Relaxed structures: I4/mmm Sr2TiO4(001) on P4/nmm LaSF(001)

1 cell of Sr2TiO4(001) on 1 of LaSF(001), with [100] along [100]; the film is strained by +4.0% and +4.0% in the plane and −2.3% along its normal. The learned potential PET-MAD placed the film on the substrate, for up to three pairs of terminations. DFT then relaxed up to 6 Å on each side of the interface, with the rest of the substrate held and the rest of the film rigid, and the same atoms of each slab alone.

The interface (6 F, 6 La, 12 O, 6 S, 6 Sr and 3 Ti atoms), relaxed in r2SCAN+rVV10:
39
Lattice="4.0386 0 0 0 4.0386 0 0 0 50.4" pbc="T T F"
S 2.022 0.001 6.567
La 0.004 2.014 7.462
F 2.022 2.016 9.078
F 0.006 4.034 9.08
La 2.022 4.037 10.684
S 0 2.019 11.507
S 2.019 0 13.613
La 0 2.019 14.435
F 0 0 16.026
F 2.019 2.019 16.026
La 2.019 0 17.618
S 0 2.019 18.44
S 2.019 0 20.545
La 0.001 2.019 21.371
F 2.02 2.019 22.961
F 0.001 4.037 22.961
La 2.02 4.037 24.588
S 0.005 2.022 25.216
O 2.025 0 27.659
Sr 3.914 1.893 27.981
O 1.939 1.988 29.625
Ti 1.888 3.905 29.593
O 4.011 3.955 29.624
Sr 3.926 1.905 31.385
O 2.017 4.031 31.55
O 3.975 1.953 33.798
Sr 1.956 3.97 33.986
O 1.956 1.951 35.744
Ti 3.975 1.952 35.745
O 3.975 3.972 35.744
Sr 1.956 3.971 37.503
O 3.975 1.953 37.69
O 1.853 3.943 39.946
Sr 0.013 1.977 40.12
O 1.976 1.932 41.894
Ti 2.054 4.017 41.905
O 3.924 3.975 41.892
Sr 0.099 1.99 43.604
O 1.799 3.938 43.791

The strained slab of I4/mmm Sr2TiO4(001) alone (12 O, 6 Sr and 3 Ti atoms), relaxed in r2SCAN+rVV10:
21
Lattice="4.0386 0 0 0 4.0386 0 0 0 30.24" pbc="T T F"
O 2.063 0.025 7.083
Sr 3.872 1.861 7.278
O 1.946 1.992 8.98
Ti 1.88 3.899 8.971
O 4.019 3.962 8.981
Sr 3.921 1.899 10.759
O 2.035 0.004 10.93
O 3.982 1.953 13.175
Sr 1.962 3.971 13.362
O 1.962 1.951 15.121
Ti 3.982 1.953 15.121
O 3.981 3.973 15.12
Sr 1.963 3.971 16.88
O 3.982 1.953 17.067
O 1.86 3.943 19.322
Sr 0.019 1.978 19.496
O 1.983 1.933 21.271
Ti 2.06 4.017 21.281
O 3.93 3.976 21.268
Sr 0.105 1.99 22.981
O 1.806 3.938 23.167
